Relaxed structures from a DFT study of SiH2I2 adsorbed on amorphous InGaZnO4 with 6.9 OH per nm²

They can include metastable forms and reference structures, such as a clean host or a free molecule. Learned potentials proposed many of the starting structures, and made any amorphous part.

A slab (Ga12H16I2In12O55SiZn12), relaxed in r2SCAN+rVV10 with the first 49 atoms held:
110
Lattice="10.829 0 0 0.3179 10.7511 0 0 0 33" pbc="T T F"
H 6.159 1.301 5.038
H 9.985 6.903 5
O 6.706 1.677 5.732
H 1.831 8.44 5.737
O 10.09 6.826 5.95
H 6.772 5.285 6.134
O 8.868 9.608 6.05
O 2.513 8.651 6.381
H 3.297 10.146 6.561
Zn 3.717 7.121 6.902
Zn 6.086 3.032 7.03
O 6.423 4.947 6.963
O 2.601 5.678 7.016
In 7.698 0.346 7.124
Zn 0.766 6.134 7.088
Ga 9.493 8.29 7.071
O 3.888 10.652 7.162
O 5.386 7.717 7.442
O 4.489 2.702 8.114
O 0.259 7.92 8.051
O 1.716 3.176 8.243
Zn 1.709 9.127 8.236
Ga 4.83 9.322 8.173
O 7.258 2.042 8.269
In 2.622 1.39 8.402
H 9.552 5.044 8.396
O 10.501 5.272 8.447
O 8.415 7.617 8.45
O 6.345 10.305 8.376
In 3.377 4.463 8.578
In 6.727 6.307 8.645
O 9.246 10.389 8.787
O 0.994 0.127 8.881
O 3.435 8.629 9.243
In 5.629 1.426 9.6
O 8.09 4.944 9.619
O 4.987 5.459 9.582
Ga 10.218 0.599 9.681
O 9.913 2.411 9.734
Zn 8.079 2.971 9.749
In 10.23 7.105 9.838
In 7.68 9.351 9.783
In 0.573 3.853 9.89
O 3.678 0.929 10.12
O 2.184 5.177 10.183
Zn 4.381 7.154 10.381
O 6.287 7.765 10.385
O 6.467 2.804 10.964
Zn 2.419 8.977 10.968
O 0.569 8.511 10.863
O 6.591 0.077 10.973
O 1.545 2.338 11.166
O 10.391 5.548 11.213
Zn 5.676 4.579 11.267
Ga 8.675 4.969 11.433
O 8.768 8.337 11.405
O 10.014 0.381 11.531
Ga 2.912 1.213 11.868
O 3.298 7.332 11.91
Ga 10.264 9.372 12.025
Ga 7.139 7.538 12.103
O 8.913 3.297 12.188
O 7.169 5.708 12.205
In 2.272 5.426 12.276
O 2.997 10.136 12.337
In 6.559 1.268 12.591
In 10.822 2.228 12.57
O 4.234 4.601 12.592
O 4.468 1.637 12.862
Zn 4.107 8.637 13.13
O 6.012 8.563 13.181
O 0.946 4.07 13.461
O 1.72 1.402 13.63
Ga 4.709 3.258 13.709
O 1.276 6.586 13.831
O 10.785 9.6 13.774
O 6.559 2.943 14.022
Ga 8.359 3.301 13.972
O 7.496 0.104 14.082
Zn 1.838 10.276 14.085
O 8.337 7.767 14.153
H 1.845 7.268 14.252
O 9.674 2.093 14.432
Ga 7.227 9.207 14.424
O 9.056 4.87 14.571
Ga 0.195 5.248 14.713
O 2.853 8.667 14.675
Zn 9.399 0.316 14.938
Zn 10.368 8.305 15.052
O 3.652 3.358 15.225
In 1.657 2.39 15.429
Ga 8.513 6.398 15.367
H 3.127 8.578 15.595
H 4.352 0.017 15.921
O 0.707 0.453 15.866
O 10.289 6.645 15.896
H 4.09 3.199 16.073
O 6.315 8.891 16.104
O 0.683 4.099 16.15
O 9.275 9.605 16.152
H 6.595 7.88 16.419
O 7.072 6.614 16.504
H 0.918 0.177 16.766
Si 5.361 9.96 16.943
H 0.941 4.43 17.015
H 9.478 9.727 17.083
H 7.113 6.22 17.379
H 6.159 10.74 17.904
I 2.786 2.024 18.128
I 3.787 8.554 18.192

A slab (Ga12H16I2In12O55SiZn12), relaxed in r2SCAN+rVV10 with the first 49 atoms held:
110
Lattice="10.829 0 0 0.3179 10.7511 0 0 0 33" pbc="T T F"
H 6.159 1.301 5.038
H 9.985 6.903 5
O 6.706 1.677 5.732
H 1.831 8.44 5.737
O 10.09 6.826 5.95
H 6.772 5.285 6.134
O 8.868 9.608 6.05
O 2.513 8.651 6.381
H 3.297 10.146 6.561
Zn 3.717 7.121 6.902
Zn 6.086 3.032 7.03
O 6.423 4.947 6.963
O 2.601 5.678 7.016
In 7.698 0.346 7.124
Zn 0.766 6.134 7.088
Ga 9.493 8.29 7.071
O 3.888 10.652 7.162
O 5.386 7.717 7.442
O 4.489 2.702 8.114
O 0.259 7.92 8.051
O 1.716 3.176 8.243
Zn 1.709 9.127 8.236
Ga 4.83 9.322 8.173
O 7.258 2.042 8.269
In 2.622 1.39 8.402
H 9.552 5.044 8.396
O 10.501 5.272 8.447
O 8.415 7.617 8.45
O 6.345 10.305 8.376
In 3.377 4.463 8.578
In 6.727 6.307 8.645
O 9.246 10.389 8.787
O 0.994 0.127 8.881
O 3.435 8.629 9.243
In 5.629 1.426 9.6
O 8.09 4.944 9.619
O 4.987 5.459 9.582
Ga 10.218 0.599 9.681
O 9.913 2.411 9.734
Zn 8.079 2.971 9.749
In 10.23 7.105 9.838
In 7.68 9.351 9.783
In 0.573 3.853 9.89
O 3.678 0.929 10.12
O 2.184 5.177 10.183
Zn 4.381 7.154 10.381
O 6.287 7.765 10.385
O 6.467 2.804 10.964
Zn 2.419 8.977 10.968
O 0.561 8.52 10.898
O 6.609 0.108 10.969
O 1.54 2.287 11.236
Zn 5.727 4.593 11.248
O 10.38 5.544 11.18
O 8.773 8.322 11.344
Ga 8.681 4.963 11.428
O 9.994 0.394 11.545
Ga 2.937 1.203 11.818
O 3.211 7.333 11.89
Ga 10.213 9.354 12.057
O 7.172 5.681 12.192
Ga 7.136 7.543 12.165
O 8.906 3.333 12.332
In 2.367 5.384 12.258
O 2.879 10.187 12.355
O 4.277 4.545 12.535
In 6.525 1.288 12.603
In 10.786 2.223 12.613
O 4.402 1.629 12.915
O 5.788 8.578 13.017
O 0.828 4.16 13.173
Zn 3.926 8.571 13.212
Ga 4.687 3.261 13.732
O 10.639 9.604 13.819
O 1.442 1.412 13.935
O 8.036 7.803 13.926
Zn 1.614 10.254 13.898
O 6.526 2.989 14.022
O 7.239 0.012 14.089
Ga 8.256 3.575 14.068
O 2.387 5.945 14.399
Ga 6.813 9.131 14.445
O 9.364 2.058 14.575
Ga 0.328 5.08 14.645
Zn 9.05 0.018 14.693
O 9.121 5.003 14.793
H 2.99 5.314 14.825
O 2.815 8.916 14.863
O 10.873 6.865 15.013
Ga 9.043 6.881 15.132
O 3.661 3.5 15.268
H 9.864 2.07 15.43
H 3.365 9.312 15.561
Zn 1.793 7.4 15.681
In 1.835 2.159 15.799
O 6.021 8.838 16.038
H 4.204 3.465 16.067
O 0.826 3.996 16.115
O 0.085 1.206 16.535
H 5.891 9.645 16.549
O 9.445 10.087 16.587
O 8.592 7.67 16.723
H 9.131 9.111 16.706
H 1.18 4.546 16.844
H 7.635 7.83 16.787
H 1.053 9.512 17.003
Si 10.881 10.583 17.293
I 3.597 0.796 17.391
I 2.452 6.545 17.956
H 10.684 10.717 18.75

A slab (Ga12H16I2In12O55SiZn12), relaxed in r2SCAN+rVV10 with the first 49 atoms held:
110
Lattice="10.829 0 0 0.3179 10.7511 0 0 0 33" pbc="T T F"
H 6.159 1.301 5.038
H 9.985 6.903 5
O 6.706 1.677 5.732
H 1.831 8.44 5.737
O 10.09 6.826 5.95
H 6.772 5.285 6.134
O 8.868 9.608 6.05
O 2.513 8.651 6.381
H 3.297 10.146 6.561
Zn 3.717 7.121 6.902
Zn 6.086 3.032 7.03
O 6.423 4.947 6.963
O 2.601 5.678 7.016
In 7.698 0.346 7.124
Zn 0.766 6.134 7.088
Ga 9.493 8.29 7.071
O 3.888 10.652 7.162
O 5.386 7.717 7.442
O 4.489 2.702 8.114
O 0.259 7.92 8.051
O 1.716 3.176 8.243
Zn 1.709 9.127 8.236
Ga 4.83 9.322 8.173
O 7.258 2.042 8.269
In 2.622 1.39 8.402
H 9.552 5.044 8.396
O 10.501 5.272 8.447
O 8.415 7.617 8.45
O 6.345 10.305 8.376
In 3.377 4.463 8.578
In 6.727 6.307 8.645
O 9.246 10.389 8.787
O 0.994 0.127 8.881
O 3.435 8.629 9.243
In 5.629 1.426 9.6
O 8.09 4.944 9.619
O 4.987 5.459 9.582
Ga 10.218 0.599 9.681
O 9.913 2.411 9.734
Zn 8.079 2.971 9.749
In 10.23 7.105 9.838
In 7.68 9.351 9.783
In 0.573 3.853 9.89
O 3.678 0.929 10.12
O 2.184 5.177 10.183
Zn 4.381 7.154 10.381
O 6.287 7.765 10.385
O 6.467 2.804 10.964
Zn 2.419 8.977 10.968
O 0.545 8.533 10.874
O 6.576 0.077 10.98
O 1.53 2.333 11.22
O 10.403 5.53 11.189
Zn 5.675 4.57 11.289
Ga 8.682 4.985 11.445
O 9.971 0.357 11.529
O 8.736 8.301 11.469
Ga 2.926 1.218 11.844
O 3.312 7.36 11.904
Ga 7.067 7.536 12.07
Ga 10.22 9.343 12.065
O 8.894 3.309 12.198
O 7.167 5.716 12.195
In 2.307 5.457 12.271
O 3.014 10.154 12.317
In 10.727 2.2 12.534
In 6.531 1.28 12.61
O 4.246 4.617 12.631
O 4.42 1.694 12.889
O 6.017 8.44 13.237
Zn 4.108 8.573 13.242
O 0.99 4.087 13.494
O 1.179 6.657 13.65
O 1.491 1.299 13.721
Ga 4.747 3.294 13.78
O 10.675 9.61 13.823
Zn 1.774 10.181 13.908
O 7.396 0.007 14.041
O 6.596 2.982 13.974
Ga 8.375 3.478 14.021
H 1.72 7.343 14.109
O 9.13 5.117 14.351
O 9.65 2.188 14.472
O 2.7 8.657 14.608
Zn 9.15 0.372 14.698
Ga 0.175 5.434 14.681
Ga 6.86 9.256 14.697
In 1.627 2.765 15.103
O 8.22 8.095 15.094
O 3.7 3.226 15.324
Zn 10.206 8.526 15.381
H 2.996 8.445 15.508
Ga 8.514 6.355 15.662
H 3.808 4.065 15.842
O 5.517 9.636 15.838
O 10.343 6.739 15.941
O 0.755 4.308 16.173
H 5.251 8.841 16.322
O 10.315 10.321 16.333
H 0.451 0.56 16.499
O 1.309 1.091 16.617
O 7.399 5.349 16.605
I 3.886 6.301 16.72
H 1.286 4.817 16.805
H 6.529 5.735 16.784
H 9.835 10.376 17.167
H 2.959 9.802 17.447
Si 2.326 0.453 17.781
H 3.491 1.35 17.825
I 1.148 0.457 19.911

A slab (Ga12H16I2In12O55SiZn12), relaxed in r2SCAN+rVV10 with the first 49 atoms held:
110
Lattice="10.829 0 0 0.3179 10.7511 0 0 0 33" pbc="T T F"
H 6.159 1.301 5.038
H 9.985 6.903 5
O 6.706 1.677 5.732
H 1.831 8.44 5.737
O 10.09 6.826 5.95
H 6.772 5.285 6.134
O 8.868 9.608 6.05
O 2.513 8.651 6.381
H 3.297 10.146 6.561
Zn 3.717 7.121 6.902
Zn 6.086 3.032 7.03
O 6.423 4.947 6.963
O 2.601 5.678 7.016
In 7.698 0.346 7.124
Zn 0.766 6.134 7.088
Ga 9.493 8.29 7.071
O 3.888 10.652 7.162
O 5.386 7.717 7.442
O 4.489 2.702 8.114
O 0.259 7.92 8.051
O 1.716 3.176 8.243
Zn 1.709 9.127 8.236
Ga 4.83 9.322 8.173
O 7.258 2.042 8.269
In 2.622 1.39 8.402
H 9.552 5.044 8.396
O 10.501 5.272 8.447
O 8.415 7.617 8.45
O 6.345 10.305 8.376
In 3.377 4.463 8.578
In 6.727 6.307 8.645
O 9.246 10.389 8.787
O 0.994 0.127 8.881
O 3.435 8.629 9.243
In 5.629 1.426 9.6
O 8.09 4.944 9.619
O 4.987 5.459 9.582
Ga 10.218 0.599 9.681
O 9.913 2.411 9.734
Zn 8.079 2.971 9.749
In 10.23 7.105 9.838
In 7.68 9.351 9.783
In 0.573 3.853 9.89
O 3.678 0.929 10.12
O 2.184 5.177 10.183
Zn 4.381 7.154 10.381
O 6.287 7.765 10.385
O 6.467 2.804 10.964
Zn 2.419 8.977 10.968
O 0.554 8.507 10.895
O 6.576 0.07 10.973
O 1.537 2.355 11.112
O 10.402 5.541 11.209
Zn 5.684 4.573 11.288
Ga 8.684 4.981 11.437
O 9.962 0.338 11.524
O 8.753 8.316 11.49
Ga 2.889 1.183 11.864
O 3.312 7.324 11.902
Ga 7.088 7.543 12.062
Ga 10.277 9.34 12.115
O 8.91 3.302 12.194
O 7.19 5.719 12.218
In 2.329 5.429 12.271
O 3.063 10.102 12.318
In 10.751 2.17 12.443
In 6.546 1.255 12.602
O 4.277 4.615 12.655
O 4.449 1.646 12.875
O 6.025 8.409 13.249
Zn 4.106 8.618 13.164
O 1.618 1.316 13.444
O 0.99 4.061 13.51
Ga 4.728 3.236 13.747
O 1.407 6.578 13.849
O 10.768 9.591 13.871
O 6.603 2.961 13.982
Ga 8.413 3.381 14.002
O 7.763 10.742 14.027
Zn 1.881 10.278 14.208
H 1.913 7.287 14.303
O 9.736 2.129 14.438
O 9.147 5.013 14.451
Ga 0.276 5.358 14.73
O 2.922 8.691 14.744
Ga 6.882 9.255 14.664
Zn 9.182 0.342 14.802
In 1.508 2.541 15.091
O 8.22 8.047 15.059
O 3.622 3.202 15.262
Zn 10.268 8.508 15.415
H 3.505 8.882 15.496
Ga 8.6 6.362 15.566
H 3.641 4 15.802
O 10.388 6.688 15.948
O 5.528 9.425 15.856
O 1.464 0.67 16.01
H 7.91 3.423 16.134
O 0.96 4.261 16.174
H 5.619 10.216 16.401
O 10.112 10.176 16.417
H 0.674 0.42 16.517
O 7.367 5.588 16.77
H 0.442 4.275 16.991
H 9.488 10.255 17.149
H 6.876 6.225 17.303
Si 7.406 3.815 17.459
I 7.047 1.188 17.909
H 6.052 4.056 17.987
I 9.272 4.218 19.028

A slab (Ga12H16I2In12O55SiZn12), relaxed in r2SCAN+rVV10 with the first 49 atoms held:
110
Lattice="10.829 0 0 0.3179 10.7511 0 0 0 33" pbc="T T F"
H 6.159 1.301 5.038
H 9.985 6.903 5
O 6.706 1.677 5.732
H 1.831 8.44 5.737
O 10.09 6.826 5.95
H 6.772 5.285 6.134
O 8.868 9.608 6.05
O 2.513 8.651 6.381
H 3.297 10.146 6.561
Zn 3.717 7.121 6.902
Zn 6.086 3.032 7.03
O 6.423 4.947 6.963
O 2.601 5.678 7.016
In 7.698 0.346 7.124
Zn 0.766 6.134 7.088
Ga 9.493 8.29 7.071
O 3.888 10.652 7.162
O 5.386 7.717 7.442
O 4.489 2.702 8.114
O 0.259 7.92 8.051
O 1.716 3.176 8.243
Zn 1.709 9.127 8.236
Ga 4.83 9.322 8.173
O 7.258 2.042 8.269
In 2.622 1.39 8.402
H 9.552 5.044 8.396
O 10.501 5.272 8.447
O 8.415 7.617 8.45
O 6.345 10.305 8.376
In 3.377 4.463 8.578
In 6.727 6.307 8.645
O 9.246 10.389 8.787
O 0.994 0.127 8.881
O 3.435 8.629 9.243
In 5.629 1.426 9.6
O 8.09 4.944 9.619
O 4.987 5.459 9.582
Ga 10.218 0.599 9.681
O 9.913 2.411 9.734
Zn 8.079 2.971 9.749
In 10.23 7.105 9.838
In 7.68 9.351 9.783
In 0.573 3.853 9.89
O 3.678 0.929 10.12
O 2.184 5.177 10.183
Zn 4.381 7.154 10.381
O 6.287 7.765 10.385
O 6.467 2.804 10.964
Zn 2.419 8.977 10.968
O 0.562 8.505 10.886
O 6.583 0.075 10.972
O 1.539 2.358 11.117
O 10.403 5.539 11.211
Zn 5.679 4.577 11.289
Ga 8.682 4.98 11.436
O 9.964 0.343 11.524
O 8.765 8.323 11.45
Ga 2.89 1.191 11.863
O 3.297 7.319 11.901
Ga 7.115 7.547 12.082
Ga 10.279 9.339 12.092
O 8.914 3.293 12.181
O 7.186 5.719 12.213
In 2.302 5.433 12.275
O 3.04 10.11 12.326
In 10.755 2.175 12.447
In 6.532 1.254 12.598
O 4.26 4.615 12.653
O 4.443 1.651 12.88
Zn 4.092 8.616 13.148
O 5.996 8.479 13.188
O 1.628 1.337 13.457
O 0.973 4.066 13.524
Ga 4.733 3.248 13.75
O 1.328 6.6 13.829
O 10.794 9.624 13.841
O 6.601 2.957 13.975
Ga 8.402 3.36 13.982
O 7.406 0.033 14.077
Zn 1.883 10.294 14.194
H 1.866 7.281 14.287
O 9.726 2.116 14.446
O 9.129 4.953 14.483
O 8.348 7.93 14.507
Ga 6.99 9.18 14.582
Ga 0.216 5.358 14.741
O 2.918 8.693 14.738
Zn 9.201 0.321 14.76
In 1.519 2.563 15.096
O 3.64 3.172 15.273
Zn 10.262 8.424 15.259
Ga 8.478 6.371 15.484
H 3.42 8.789 15.556
H 3.725 3.925 15.868
O 10.292 6.667 15.949
O 1.442 0.678 16.012
O 5.943 9.039 16.062
O 1.007 4.297 16.17
O 9.972 10.051 16.361
H 0.672 0.453 16.554
O 7.136 5.933 16.593
H 6.565 6.7 16.732
H 6.011 9.79 16.657
H 9.008 4.117 16.872
H 0.577 4.312 17.032
H 9.361 10.037 17.103
I 6.646 1.984 17.385
Si 8.43 3.498 18.073
I 10.31 2.242 19.047
H 7.928 4.433 19.09
